Relaxed surfaces of CdMgAs8 (P-1)

Miller indices refer to the conventional cell with roughly a = 5.5 Å, b = 5.5 Å, c = 8.1 Å, alpha = 90.0°, beta = 99.5°, gamma = 90.0°. A slab's termination, or an adsorbate's site, needn't be the most stable one. Unless it was free, the lattice is the bulk crystal's, which may come from another functional.

A (100) slab (48 As, 6 Cd and 6 Mg atoms), relaxed in r2SCAN+rVV10:
60
Lattice="9.7268 0 0 -3.5835 9.0855 0 0 0 30.4143" pbc="T T F"
Cd -3.299 9.023 8.21
Mg 4.823 0.12 8.314
As 4.183 2.596 8.347
As -2.398 6.603 8.337
As 0.63 4.371 8.356
As 3.775 8.758 8.473
As 6.45 3.042 9.205
As 3.833 6.406 9.198
As 0.767 2.221 9.326
As -0.36 7.445 9.358
As 2.987 2.148 10.413
As 5.999 6.592 10.403
As 7.048 1.009 10.505
As 0.454 5.424 10.482
As -0.508 1.753 11.342
As 6.208 4.333 11.257
As 2.6 6.316 11.272
As -0.489 8.939 11.271
Mg -1.12 4.093 12.547
Cd 3.752 4.101 12.497
Cd -2.931 8.614 12.545
Mg 1.955 8.618 12.548
As 4.912 1.89 13.759
As 1.311 3.814 13.791
As -1.731 6.436 13.761
As 4.362 8.345 13.8
As 1.463 1.538 14.621
As 7.079 2.625 14.592
As 4.537 6.067 14.621
As 0.43 7.175 14.599
As 7.747 0.583 15.822
As 3.637 1.669 15.794
As 1.086 5.117 15.815
As 6.706 6.226 15.793
As 6.881 3.948 16.614
As 0.205 8.479 16.624
As 0.187 1.317 16.656
As 3.247 5.857 16.654
Mg -0.439 3.675 17.866
Cd 4.447 3.679 17.869
Cd -2.236 8.192 17.917
Mg 2.636 8.199 17.868
As 5.608 1.454 19.072
As 2.005 3.353 19.144
As -1.084 5.977 19.143
As 5.035 7.96 19.157
As 7.778 2.199 19.909
As 1.062 6.869 19.932
As 2.113 1.059 20.002
As 5.244 5.701 20.011
As 4.332 0.986 21.088
As 1.876 4.848 21.056
As 8.377 0.165 21.21
As -2.317 5.886 21.216
As 7.468 3.535 21.941
As 0.916 0.611 22.067
Mg 0.276 3.087 22.101
As 3.914 5.69 22.077
As 0.886 7.922 22.058
Cd 4.815 3.27 22.204

A (100) slab (24 As, 3 Cd and 3 Mg atoms), relaxed in r2SCAN+rVV10 with the first 10 atoms held:
30
Lattice="5.4838 0 0 0.0354 8.0577 0 0 0 29.1788" pbc="T T F"
Cd 5.474 0.809 12.535
Mg 2.75 4.838 12.535
As 1.156 3.014 13.77
As 1.631 7.002 13.793
As 3.393 0.354 14.615
As 4.817 4.399 14.597
As 2.062 2.074 15.8
As 0.673 6.086 15.817
As 3.859 3.484 16.622
As 4.334 7.471 16.644
Cd 4.844 7.936 6.499
Mg 2.684 4.117 8.189
As 1.089 2.051 8.309
As 1.483 6.399 8.37
As 3.466 7.619 9.206
As 4.976 3.571 9.325
As 2.069 1.249 10.392
As 0.717 5.396 10.473
As 3.849 2.671 11.277
As 4.31 6.66 11.292
Cd 5.401 1.606 17.931
Mg 2.728 5.664 17.862
As 1.278 3.697 19.095
As 1.618 7.887 19.184
As 4.959 5.196 19.724
As 3.416 1.067 20.181
As 0.706 6.762 21.138
As 2.076 3.001 21.27
As 3.856 4.694 21.811
As 3.947 7.419 21.965

A (110) slab (48 As, 6 Cd and 6 Mg atoms), relaxed in r2SCAN+rVV10:
60
Lattice="10.5677 0 0 0.523 11.6922 0 0 0 25.9317" pbc="T T F"
As 5.915 6.409 7.415
As 10.333 1.757 7.875
Cd 4.139 8.264 7.904
As 7.938 11.127 8.054
As 2.313 5.098 8.29
As 10.336 11.265 8.625
As 6.918 1.708 8.775
As 4.69 4.728 8.792
As 1.744 7.419 8.87
Mg 4.36 1.749 9.243
As 9.707 4.221 9.215
As 4.686 10.543 9.163
As 1.724 1.671 9.384
As 7.116 7.383 9.36
Mg 9.714 6.916 9.471
As 6.894 9.788 9.914
As 1.35 3.929 10.231
As 8.049 1.668 10.935
As 3.04 7.545 10.941
As 3.081 10.025 10.969
As 8.061 4.109 11.061
Cd 5.527 5.769 11.125
Cd 0.689 11.687 11.155
As 4.466 1.964 12.101
As 10.052 7.783 12.109
As 9.601 10.097 12.722
As 6.614 1.123 12.786
As 4.02 4.231 12.838
Mg 6.882 10.095 12.816
As 1.649 7.028 12.856
As 1.084 1.565 13.146
Mg 1.339 4.285 13.116
As 6.573 7.353 13.076
As 4.201 10.149 13.094
As 9.188 4.284 13.21
As 3.232 0.725 13.831
As 8.737 6.597 13.822
Cd 7.533 2.693 14.776
Cd 2.694 8.612 14.807
As 10.728 10.271 14.87
As 10.218 1.021 14.996
As 5.14 4.355 14.963
As 5.181 6.835 14.991
As 6.871 10.452 15.701
As 1.328 4.593 16.017
As 5.975 1.017 16.548
Mg 9.075 7.465 16.461
As 1.106 6.998 16.572
Mg 3.338 0.939 16.688
As 9.082 10.159 16.716
As 3.536 3.838 16.769
As 6.477 6.962 17.061
As 3.531 9.653 17.14
As 0.78 0.98 17.157
As 8.453 3.115 17.306
As 5.908 9.283 17.642
As 0.284 3.253 17.877
Cd 4.082 6.117 18.027
As 7.933 0.932 18.057
As 2.306 7.972 18.517

A (1-11) slab (32 As, 4 Cd and 4 Mg atoms), relaxed in r2SCAN+rVV10:
40
Lattice="7.6932 0 0 3.029 9.2432 0 0 0 25.8754" pbc="T T F"
As 1.943 3.814 7.122
As 5.776 3.924 7.195
As 7.696 0.846 7.407
As 8.294 7.297 7.389
Cd 3.917 2.129 8.148
Mg 5.721 6.472 8.116
As 2.502 5.948 8.172
As 7.682 3.096 8.421
As 2.059 0.004 8.471
As 5.76 0.046 8.673
As 5.906 5.712 10.645
As 1.945 5.883 10.555
As 4.509 9.154 10.845
As 3.966 2.747 10.905
Cd 7.864 3.846 11.19
Mg 9.324 8.505 11.209
As 6.469 7.858 11.622
As 3.874 5.056 11.787
As 5.989 1.888 11.922
As 1.989 1.969 12.055
As 9.827 7.8 13.821
As 5.828 7.881 13.953
As 7.942 4.713 14.089
As 5.347 1.911 14.253
Mg 2.492 1.263 14.667
Cd 3.952 5.923 14.685
As 7.307 0.615 15.03
As 7.85 7.021 14.971
As 5.91 4.057 15.23
As 2.178 3.886 15.32
As 3.027 0.48 17.203
As 6.728 0.522 17.404
As 4.135 6.673 17.455
As 1.621 3.821 17.703
Cd 7.899 7.639 17.728
Mg 6.095 3.297 17.759
As 3.522 2.472 18.487
As 4.12 8.922 18.469
As 6.04 5.845 18.68
As 2.18 5.955 18.753

A (1-10) slab (48 As, 6 Cd and 6 Mg atoms), relaxed in r2SCAN+rVV10:
60
Lattice="8.0578 0 0 1.6667 15.2959 0 0 0 25.9348" pbc="T T F"
As 4.513 2.093 7.569
Mg 4.839 4.647 8.049
As 7.661 0.029 8.1
As 8.31 7.574 8.122
As 4.958 8.302 8.388
As 6.934 9.59 8.541
As 7.889 13.423 8.668
As 4.165 13.3 8.875
As 7.079 5.65 9.007
As 6.484 1.934 9.081
As 2.832 1.926 9.401
As 2.782 5.507 9.415
As 3.253 9.563 9.401
Cd 1.914 12.014 9.401
Cd 0.703 3.567 9.486
As 3.073 15.24 9.83
As 1.843 7.664 10.032
As 5.287 12.395 10.837
As 7.044 14.123 10.841
Mg 5.682 9.576 11.002
As 6.054 6.517 11.056
Mg 4.838 1.657 11.18
As 4.313 4.756 11.167
As 9.268 11.392 12.04
As 8.268 3.679 12.237
As 7.875 9.484 12.603
As 8.321 13.464 12.802
As 6.902 1.817 12.95
As 7.398 5.81 12.975
Cd 1.619 7.451 12.967
As 3.897 9.093 12.959
As 4.393 13.086 12.985
Cd 2.452 15.099 12.967
As 2.974 1.439 13.133
As 3.419 5.419 13.332
As 3.027 11.223 13.697
As 2.027 3.51 13.895
As 6.982 10.147 14.768
Mg 6.457 13.246 14.755
Mg 5.613 5.326 14.933
As 5.241 8.386 14.879
As 4.251 0.78 15.094
As 6.008 2.507 15.098
As 1.394 7.238 15.903
As 1.83 14.959 16.105
Cd 2.534 11.335 16.449
Cd 1.323 2.888 16.534
As 8.042 5.339 16.534
As 8.513 9.395 16.52
As 8.463 12.977 16.533
As 4.215 9.253 16.928
As 4.81 12.969 16.854
As 7.129 1.602 17.06
As 3.405 1.48 17.267
As 4.361 5.312 17.394
As 6.336 6.6 17.547
As 2.985 7.328 17.813
As 3.634 14.873 17.835
Mg 6.456 10.255 17.886
As 6.782 12.809 18.366

A (111) slab (32 As, 4 Cd and 4 Mg atoms), relaxed in r2SCAN+rVV10 with the first 20 atoms held:
40
Lattice="7.7072 0 0 3.0879 9.2657 0 0 0 25.7209" pbc="T T F"
As 7.35 4.749 10.497
As 3.651 4.662 10.572
As 9.272 7.741 10.735
As 1.031 1.287 10.855
Cd 3.909 1.964 11.207
Mg 5.453 6.597 11.207
As 6.787 2.641 11.559
As 9.341 5.453 11.679
As 7.254 8.532 11.842
As 3.556 8.444 11.917
As 3.441 2.786 13.804
As 7.45 2.698 13.879
As 5.363 5.777 14.042
As 7.917 8.589 14.162
Cd 0 0 14.514
Mg 1.544 4.633 14.514
As 2.878 0.677 14.866
As 5.432 3.489 14.986
As 3.345 6.568 15.149
As 7.354 6.48 15.224
As 3.658 6.654 7.115
As 4.899 3.13 7.281
As 7.504 6.485 7.264
As 2.522 0.343 7.426
Cd 7.536 3.869 7.986
Mg 9.394 8.332 8.077
As 3.111 4.542 8.177
As 0.46 1.177 8.47
As 5.588 7.348 8.454
As 4.503 1.155 8.608
As 7.113 0.809 17.113
As 3.449 0.787 17.251
As 1.409 3.882 17.267
As 3.886 6.688 17.544
Mg 5.31 2.897 17.644
Cd 7.168 7.361 17.735
As 1.387 1.621 18.295
As 9.804 8.1 18.44
As 7.199 4.745 18.457
As 3.339 4.575 18.606

A (011) slab (48 As, 6 Cd and 6 Mg atoms), relaxed in r2SCAN+rVV10:
60
Lattice="9.7667 0 0 1.3243 10.73 0 0 0 27.9015" pbc="T T F"
As 5.495 1.27 7.062
Cd 3.294 0.205 8.004
Mg 8.618 10.41 7.967
As 1.364 2.02 8.144
As 4.359 5.765 8.099
As 2.352 7.334 8.408
As 10.028 6.114 8.997
As 9.188 1.064 9.246
As 7.84 3.122 9.248
As 8.487 8.021 9.219
As 5.667 1.947 9.388
As 6.058 6.954 9.639
As 4.349 4.004 9.88
As 5.066 9.147 9.903
As 2.084 3.133 10.225
As 2.858 8.474 10.504
As 8.631 9.279 11.333
As 7.922 4.054 11.508
Cd 10.382 5.337 11.58
Cd 0.059 0.008 11.654
Mg 4.991 0.044 11.674
As 2.542 1.305 11.758
Mg 5.561 5.338 11.909
As 3.103 6.563 11.947
As 8.233 2.176 12.984
As 8.897 7.516 12.997
As 6.072 1.408 13.785
As 6.725 6.811 13.812
As 5.413 8.846 13.792
As 4.757 3.45 13.915
As 2.573 2.307 13.987
As 1.258 4.35 14.116
As 3.242 7.642 14.109
As 1.93 9.677 14.09
As 8.863 3.582 14.918
As 9.524 8.972 14.905
Mg 1.769 0.419 15.992
As 5.552 9.924 15.955
As 4.788 4.453 16.144
Mg 2.339 5.713 16.227
Cd 7.271 5.75 16.248
Cd 6.715 0.421 16.322
As 9.175 1.703 16.394
As 9.79 7.208 16.568
As 5.796 8.014 17.397
As 5.245 2.625 17.676
As 2.981 1.754 18.021
As 3.589 7.34 17.999
As 2.596 9.533 18.262
As 1.663 3.811 18.514
As 9.257 2.635 18.653
As 7.909 4.693 18.656
As 9.934 8.467 18.683
As 8.393 10.373 18.904
As 6.302 9.154 19.494
As 5.966 3.737 19.757
As 4.295 10.722 19.802
Cd 4.036 5.553 19.898
Mg 9.803 6.077 19.934
As 1.835 4.487 20.84
